Relaxed point defects in N2Sr2F2KClCa2 (R3m)

Each is one defect in a periodic cell, named by the atoms that it adds and removes. Nearby atoms may have rearranged, and its site needn't be the most stable one. Unless it was free, the lattice is the bulk crystal's, which may come from another functional.

Ca in place of one Cl atom (Ca15Cl6F14K7N14Sr14, charge +2, atomic moments summing to 0.3 μB), relaxed in r2SCAN:
70
Lattice="-7.417 -6.4233 0 1.8542 -9.6349 0 0 -2.1411 15.8772" pbc="T T T"
Sr -5.562 -11.777 1.366
Sr -1.856 -11.777 1.363
Sr -3.701 -8.573 1.362
Sr 0.005 -8.56 1.354
Sr -1.848 -5.351 1.361
Sr -5.562 -5.346 1.363
Sr 0.004 -2.141 1.36
F -5.561 -13.921 3.03
F -3.701 -10.704 3.03
F 0.002 -10.7 3.022
F -5.562 -7.505 3.038
F -1.831 -7.488 3.037
F -3.713 -4.268 3.042
F 0.002 -4.28 3.029
K -5.568 -16.059 4.589
K -1.847 -9.642 4.592
K -3.7 -6.422 4.578
K -1.843 -3.199 4.591
K -3.734 -12.835 4.658
K -5.555 -9.663 4.66
K 0.029 -6.406 4.657
Cl -3.705 -15.055 6.752
Cl -1.812 -11.769 6.779
Cl -0.006 -8.593 6.779
Cl -3.646 -8.533 6.755
Cl -1.902 -5.321 6.756
Cl -0.016 -2.107 6.778
Ca -5.569 -11.784 8.547
Ca -5.535 -14.415 8.752
Ca -1.971 -13.911 8.756
Ca 0.001 -10.702 8.843
Ca -3.294 -10.447 8.753
Ca -5.501 -7.608 8.757
Ca -1.783 -7.389 8.76
Ca -0.428 -4.04 8.754
N -3.849 -12.804 9.785
N -5.528 -9.781 9.793
N 0.104 -6.319 9.797
N -3.712 -6.426 9.992
N -1.988 -3.168 10.049
N -5.533 -16.195 10.055
N -1.75 -9.547 10.057
Sr -3.686 -15.019 11.421
Sr -3.685 -8.532 11.42
Sr -1.894 -5.353 11.417
Sr -5.559 -11.778 11.477
Sr -1.893 -11.76 11.458
Sr 0.037 -8.539 11.455
Sr 0.004 -2.182 11.463
F -5.556 -7.523 12.949
F -5.507 -13.894 12.96
F -1.882 -13.907 12.952
F -3.755 -10.672 12.963
F -0.002 -10.707 12.954
F -1.828 -7.474 12.951
F -0.002 -4.34 12.959
Ca -5.557 -16.061 14.667
Ca -3.717 -12.859 14.67
Ca 0.003 -12.839 14.666
Ca -5.541 -9.634 14.668
Ca -1.847 -9.632 14.669
Ca -3.7 -6.425 14.672
Ca -0.005 -6.405 14.672
N -3.704 -14.99 15.816
N -5.559 -11.773 15.825
N -1.851 -11.776 15.811
N -7.409 -8.565 15.813
N -3.703 -8.562 15.826
N 0.005 -8.56 15.809
N -1.856 -5.346 15.819

Ca in place of one N atom (Ca15Cl7F14K7N13Sr14, charge +1), loosely relaxed in r2SCAN:
70
Lattice="-7.417 -6.4233 0 1.8542 -9.6349 0 0 -2.1411 15.8772" pbc="T T T"
N -5.473 -9.896 0.005
N -1.732 -9.614 0.135
N -3.708 -6.483 0.078
N 0.003 -6.408 0.065
N -3.669 -12.851 0.239
N -1.922 -3.185 0.16
Sr -3.628 -8.603 1.514
Sr 0.037 -8.5 1.468
Sr -5.444 -5.361 1.516
Sr -1.84 -5.384 1.461
Sr 0.062 -2.296 1.464
Sr -1.806 -11.772 1.579
Sr -5.5 -11.825 1.691
F -5.521 -7.588 3.05
F -5.55 -13.942 3.133
F -3.712 -10.678 3.142
F 0.071 -10.742 3.079
F -1.821 -7.526 3.066
F -3.672 -4.34 3.109
F 0.027 -4.305 3.112
K -5.537 -16.096 4.677
K -3.673 -12.88 4.714
K -1.805 -9.668 4.698
K -3.698 -6.48 4.691
K -0.015 -6.457 4.728
K -1.847 -3.242 4.71
K -5.558 -9.633 4.759
Cl -3.699 -15.02 6.73
Cl -5.551 -11.812 6.729
Cl -3.675 -8.59 6.747
Cl 0.008 -8.593 6.746
Cl -1.881 -5.392 6.744
Cl -0.022 -2.155 6.741
Cl -1.862 -11.795 6.756
Ca -5.583 -13.93 8.692
Ca -1.864 -13.946 8.718
Ca -3.72 -10.712 8.731
Ca -0.041 -10.715 8.712
Ca -5.574 -7.526 8.681
Ca -1.857 -7.53 8.749
Ca -0.022 -4.32 8.665
N -5.596 -16.079 9.849
N -5.584 -9.649 9.845
N -3.732 -12.834 9.927
N -3.72 -6.477 9.922
N -0.012 -6.431 9.873
N -1.897 -3.265 9.882
N -1.872 -9.662 10
Sr -3.733 -15.004 11.203
Sr -5.606 -11.772 11.248
Sr -0.041 -2.192 11.166
Sr -1.861 -11.817 11.315
Sr -3.764 -8.581 11.321
Sr 0.043 -8.556 11.288
Sr -1.883 -5.386 11.292
F -5.776 -8.705 13.036
F 0.993 -6.92 12.957
F -1.7 -13.774 13.22
F 0.086 -11.083 13.225
F -0.437 -4.355 13.191
F -3.431 -10.818 13.291
F -2.025 -7.439 13.294
Ca -5.311 -17.096 14.247
Ca -0.366 -6.224 14.61
Ca -0.121 -12.999 14.682
Ca -3.287 -12.76 14.713
Ca -5.158 -10.031 14.695
Ca -1.738 -9.595 14.681
Ca -3.778 -6.409 14.726
Ca -5.539 -14.317 14.785

Ca in place of one N atom (Ca15Cl7F14K7N13Sr14, charge +3), relaxed in r2SCAN:
70
Lattice="-7.417 -6.4233 0 1.8542 -9.6349 0 0 -2.1411 15.8772" pbc="T T T"
N -5.553 -9.616 0.023
N -1.867 -9.643 0.015
N -7.398 -6.431 -0.001
N -3.719 -6.43 0.015
N -1.842 -3.19 0.02
Sr -5.573 -11.792 1.36
Sr -1.856 -11.782 1.427
Sr 0.004 -8.547 1.366
Sr -5.54 -5.352 1.433
Sr -1.84 -5.357 1.376
Sr -0.009 -2.104 1.45
Sr -3.722 -8.575 1.455
F -5.613 -13.922 3.033
F 0.008 -4.307 3.039
F -3.726 -10.731 3.056
F 0.012 -10.691 3.076
F -5.539 -7.46 3.089
F -1.817 -7.486 3.057
F -3.688 -4.298 3.064
K -5.551 -16.063 4.631
K -3.75 -12.901 4.567
K -1.865 -9.656 4.605
K -5.553 -9.606 4.576
K -3.653 -6.417 4.641
K 0.01 -6.405 4.641
K -1.842 -3.224 4.605
Cl -1.956 -11.87 6.718
Cl -5.51 -11.655 6.718
Cl -0.002 -8.583 6.744
Cl -3.685 -15.033 6.795
Cl -3.678 -8.575 6.782
Cl -1.812 -5.325 6.816
Cl 0.035 -2.192 6.778
Ca -5.138 -13.516 8.6
Ca -0.11 -11.289 8.577
Ca -5.497 -7.613 8.734
Ca -2.09 -7.346 8.723
Ca -3.585 -10.612 8.825
Ca -3.687 -4.38 8.802
Ca 0.108 -4.376 8.802
Ca 0.202 -8.687 9.361
N -3.56 -12.804 9.995
N -5.512 -9.66 10.005
N -1.684 -9.63 10.043
N 0.139 -6.567 10.03
N -3.763 -6.466 9.988
N -1.772 -3.361 9.983
Sr -1.806 -5.42 11.442
Sr -3.58 -14.942 11.504
Sr -5.455 -11.816 11.464
Sr -1.744 -11.791 11.461
Sr -3.708 -8.581 11.467
Sr 0.042 -2.303 11.483
Sr -0.062 -8.525 12.198
F -5.411 -13.887 13.026
F -1.752 -13.945 12.989
F 0.092 -10.841 13.03
F -3.589 -10.716 13.007
F -5.568 -7.519 12.971
F 0.045 -4.41 12.987
F -2.03 -7.421 13.052
Ca -5.477 -16.113 14.717
Ca -3.717 -12.847 14.734
Ca -0.016 -12.83 14.737
Ca -5.556 -9.629 14.744
Ca -3.677 -6.418 14.733
Ca -1.962 -9.691 14.759
Ca 0.014 -6.29 14.761
N -0.002 -8.558 15.666
N -3.693 -14.994 15.869

Ca in place of one N atom (Ca15Cl7F14K7N13Sr14, charge +5), loosely relaxed in r2SCAN:
70
Lattice="-7.417 -6.4233 0 1.8542 -9.6349 0 0 -2.1411 15.8772" pbc="T T T"
N -1.894 -9.669 0.04
N -0.258 -6.378 0.081
N -1.923 -3.124 0.058
N -5.606 -9.871 0.16
Sr -5.617 -11.905 1.528
Sr -1.797 -11.703 1.548
Sr -3.809 -8.652 1.504
Sr -0.191 -8.467 1.483
Sr -1.939 -5.312 1.499
Sr 0.019 -2.313 1.553
Sr -5.432 -5.292 1.696
F 0.029 -10.679 2.937
F -5.596 -14.059 2.964
F -3.757 -10.787 2.999
F -5.63 -7.487 2.972
F -1.943 -7.478 2.952
F -0.087 -4.331 2.995
F -3.734 -4.233 3.048
K -5.605 -16.102 4.737
K -5.602 -9.659 4.734
K -1.885 -9.65 4.712
K -0.026 -6.464 4.73
K -3.762 -12.842 4.786
K -3.725 -6.443 4.766
K -1.863 -3.193 4.755
Cl -3.747 -15.016 6.762
Cl -5.613 -11.78 6.779
Cl -1.867 -11.771 6.772
Cl -3.741 -8.586 6.752
Cl -0.027 -8.596 6.762
Cl -1.862 -5.346 6.753
Cl -0.012 -2.152 6.798
Ca -1.876 -7.497 8.645
Ca -5.584 -13.937 8.671
Ca -1.87 -13.926 8.656
Ca -3.722 -10.7 8.668
Ca -0.01 -10.721 8.73
Ca -5.587 -7.506 8.704
Ca -0.023 -4.286 8.72
N -3.721 -12.84 9.88
N -1.849 -9.634 9.946
N -3.719 -6.415 9.883
N -0.038 -6.428 9.933
N -5.599 -16.036 10.01
N -5.566 -9.623 9.988
N -1.853 -3.231 10.011
Sr -3.693 -14.987 11.235
Sr -5.557 -11.824 11.189
Sr -1.93 -11.8 11.223
Sr -3.698 -8.53 11.248
Sr -0.065 -8.494 11.245
Sr -1.929 -5.399 11.244
Sr -0.008 -2.132 11.309
F -5.126 -7.241 12.885
F -5.685 -13.396 13.23
F -3.408 -11.085 13.21
F -1.865 -13.992 13.268
F -1.836 -7.454 13.271
F 0.876 -10.892 13.79
F 0.196 -3.665 13.78
Ca -6.022 -15.242 14.474
Ca -5.138 -10.515 14.473
Ca -0.241 -12.911 14.555
Ca -6.178 -7.896 14.641
Ca -3.599 -6.41 14.58
Ca -3.599 -13.105 14.701
Ca -2.018 -9.613 14.698
Ca -0.199 -6.308 14.731
N -4.001 -15.385 15.693
N -4.154 -8.689 15.693

Ca in place of one N atom (Ca15Cl7F14K7N13Sr14, charge +2, atomic moments summing to 0.3 μB), relaxed in r2SCAN:
70
Lattice="-7.417 -6.4233 0 1.8542 -9.6349 0 0 -2.1411 15.8772" pbc="T T T"
N -3.625 -12.902 0.011
N -7.349 -6.489 0.002
N -1.794 -3.185 0.029
N -1.881 -9.705 0.115
N -5.498 -9.597 0.124
N -3.669 -6.473 0.081
Sr -5.55 -11.836 1.322
Sr 0.052 -8.566 1.323
Sr -1.741 -5.394 1.297
Sr -1.811 -11.832 1.447
Sr -5.444 -5.4 1.484
Sr 0.024 -2.093 1.498
Sr -3.695 -8.629 1.554
F -5.591 -13.936 2.981
F -1.754 -7.494 3.021
F 0.038 -4.363 3.004
F -3.653 -4.329 3.041
F -3.701 -10.768 3.059
F 0.054 -10.693 3.055
F -5.539 -7.454 3.106
K -3.734 -12.91 4.546
K -5.563 -16.034 4.647
K -1.808 -9.656 4.595
K -5.552 -9.63 4.556
K -3.618 -6.43 4.617
K 0.026 -6.443 4.629
K -1.816 -3.248 4.574
Cl -1.931 -11.865 6.638
Cl -3.655 -15.015 6.702
Cl -5.526 -11.682 6.655
Cl -3.693 -8.589 6.693
Cl -1.822 -5.324 6.743
Cl 0.024 -2.169 6.69
Cl 0.013 -8.576 6.765
Ca -5.403 -13.669 8.491
Ca -0.146 -10.982 8.486
Ca -1.918 -7.449 8.606
Ca -1.864 -13.982 8.719
Ca -3.69 -10.674 8.7
Ca -5.467 -7.565 8.66
Ca 0.026 -4.255 8.696
N -1.788 -9.67 9.821
N 0.061 -6.462 9.831
N -3.706 -12.874 9.895
N -5.547 -9.603 9.927
N -3.723 -6.452 9.906
N -1.823 -3.215 9.908
Ca 0.18 -8.672 10.361
Sr -5.535 -11.799 11.301
Sr -1.823 -11.779 11.302
Sr -3.649 -8.578 11.339
Sr -1.808 -5.415 11.298
Sr -3.587 -14.952 11.395
Sr 0.029 -2.254 11.394
F -1.841 -13.932 13.025
F -2.063 -7.335 12.993
F -0.008 -4.316 13.013
F -3.696 -10.688 13.091
F -5.568 -13.369 13.229
F -0.5 -10.935 13.228
F -5.287 -7.666 13.175
Sr 0.013 -8.549 13.288
Ca -5.155 -16.307 14.708
Ca -3.704 -12.912 14.729
Ca -0.049 -12.845 14.7
Ca -5.448 -9.637 14.731
Ca -3.592 -6.467 14.685
Ca 0.13 -5.987 14.75
Ca -2.127 -9.943 14.772
N 0.059 -8.604 15.606

Ca in place of one N atom (Ca15Cl7F14K7N13Sr14, charge +4, atomic moments summing to 0.3 μB), relaxed in r2SCAN:
70
Lattice="-7.417 -6.4233 0 1.8542 -9.6349 0 0 -2.1411 15.8772" pbc="T T T"
N -3.664 -12.873 0.032
N -1.89 -9.653 0.031
N -7.385 -6.455 0.018
N -5.549 -9.609 0.055
N -3.732 -6.431 0.055
N -1.845 -3.167 0.064
Sr -5.596 -11.814 1.311
Sr 0.002 -8.535 1.31
Sr -1.82 -5.365 1.353
Sr -1.853 -11.77 1.477
Sr -3.736 -8.612 1.527
Sr -5.511 -5.371 1.502
Sr -0.02 -2.072 1.517
F -5.649 -13.92 2.98
F -1.793 -7.488 3.014
F 0.016 -4.385 3.006
F -3.655 -4.316 3.031
F -3.72 -10.72 3.06
F 0.025 -10.653 3.062
F -5.57 -7.444 3.104
K -3.766 -12.909 4.521
K -5.582 -9.602 4.56
K -1.791 -9.631 4.636
K -3.652 -6.413 4.632
K -1.808 -3.24 4.579
K -5.591 -16.012 4.659
K 0.003 -6.487 4.669
Cl -1.986 -11.898 6.637
Cl -5.534 -11.631 6.654
Cl -3.645 -8.598 6.712
Cl -3.7 -15.037 6.779
Cl -1.808 -5.328 6.77
Cl 0.024 -2.129 6.776
Cl 0.118 -8.637 7.04
Ca -5.308 -13.523 8.483
Ca -0.228 -11.136 8.471
Ca -5.389 -7.633 8.65
Ca -1.966 -7.41 8.632
Ca -1.851 -14.009 8.721
Ca -3.658 -10.658 8.742
Ca 0.066 -4.279 8.72
N -3.645 -12.881 9.927
N -1.772 -9.678 9.905
N -3.727 -6.458 9.92
N 0.104 -6.479 9.901
N -1.787 -3.242 9.927
N -5.521 -9.625 9.963
Ca 0.212 -8.696 10.074
Sr -1.778 -5.437 11.34
Sr -5.48 -11.844 11.376
Sr -1.761 -11.785 11.379
Sr -3.639 -8.58 11.383
Sr -3.497 -14.93 11.467
Sr 0.052 -2.363 11.464
F -5.269 -13.875 12.992
F -1.756 -13.939 12.997
F 0.104 -10.961 12.987
F -3.611 -10.676 13.023
F -5.635 -7.47 12.972
F -2.082 -7.332 13.042
F 0.06 -4.414 12.995
Sr -0.008 -8.547 13.082
Ca -5.236 -16.25 14.734
Ca -3.726 -12.894 14.737
Ca -0.051 -12.813 14.727
Ca -3.632 -6.404 14.74
Ca -2.172 -9.804 14.77
Ca -5.539 -9.648 14.773
Ca -0.007 -6.062 14.787
N -0.004 -8.562 15.424

Ca in place of one K atom (Ca15Cl7F14K6N14Sr14, charge +1), relaxed in r2SCAN:
70
Lattice="-7.417 -6.4233 0 1.8542 -9.6349 0 0 -2.1411 15.8772" pbc="T T T"
Sr -1.894 -11.812 1.332
Sr -5.573 -11.729 1.328
Sr -3.655 -8.587 1.328
Sr 0.009 -8.568 1.361
Sr -5.57 -5.361 1.36
Sr -1.853 -5.356 1.357
Sr -0.014 -2.137 1.359
F -3.708 -10.706 3.023
F -1.86 -7.511 3.04
F -3.719 -4.268 3.041
F 0.026 -4.281 3.042
F -5.567 -14.265 3.392
F 0.307 -10.54 3.39
F -5.855 -7.318 3.387
K -3.701 -12.805 4.629
K -5.529 -9.661 4.633
K -1.889 -9.647 4.631
K -3.661 -6.419 4.626
K -0.026 -6.392 4.627
K -1.868 -3.257 4.624
Ca -5.558 -16.061 4.796
Cl -3.768 -15.02 6.637
Cl 0.059 -8.603 6.638
Cl 0.003 -2.075 6.638
Cl -5.575 -11.777 6.743
Cl -1.847 -11.79 6.747
Cl -3.695 -8.555 6.746
Cl -1.851 -5.353 6.764
Ca -5.559 -13.905 8.794
Ca -1.844 -13.917 8.789
Ca -3.713 -10.708 8.778
Ca -0.004 -10.707 8.796
Ca -5.551 -7.497 8.788
Ca -1.86 -7.492 8.79
Ca 0.009 -4.294 8.789
N -5.558 -16.059 9.976
N -3.703 -12.85 9.985
N -5.568 -9.627 9.991
N -1.856 -9.635 9.986
N -3.708 -6.426 9.991
N -0.004 -6.425 9.993
N -1.852 -3.215 9.983
Sr -3.707 -14.987 11.382
Sr -5.558 -11.776 11.381
Sr -1.851 -11.777 11.386
Sr -3.709 -8.571 11.389
Sr 0.004 -8.574 11.379
Sr -1.857 -5.349 11.39
Sr -0.006 -2.141 11.387
F -5.555 -13.899 13.093
F -1.867 -13.915 13.099
F -3.702 -10.724 13.091
F -0.007 -10.697 13.1
F -5.554 -7.491 13.094
F -1.85 -7.493 13.107
F -0.004 -4.296 13.092
Ca -5.562 -16.06 14.641
Ca -3.713 -12.851 14.614
Ca 0.004 -12.852 14.641
Ca -5.563 -9.636 14.639
Ca -1.844 -9.632 14.631
Ca -3.708 -6.444 14.628
Ca -0.014 -6.418 14.634
N -3.709 -14.99 15.861
N -5.565 -11.77 15.864
N -1.848 -11.781 15.86
N -7.415 -8.565 15.856
N -3.717 -8.569 15.867
N 0.005 -8.572 15.863
N -1.858 -5.348 15.864
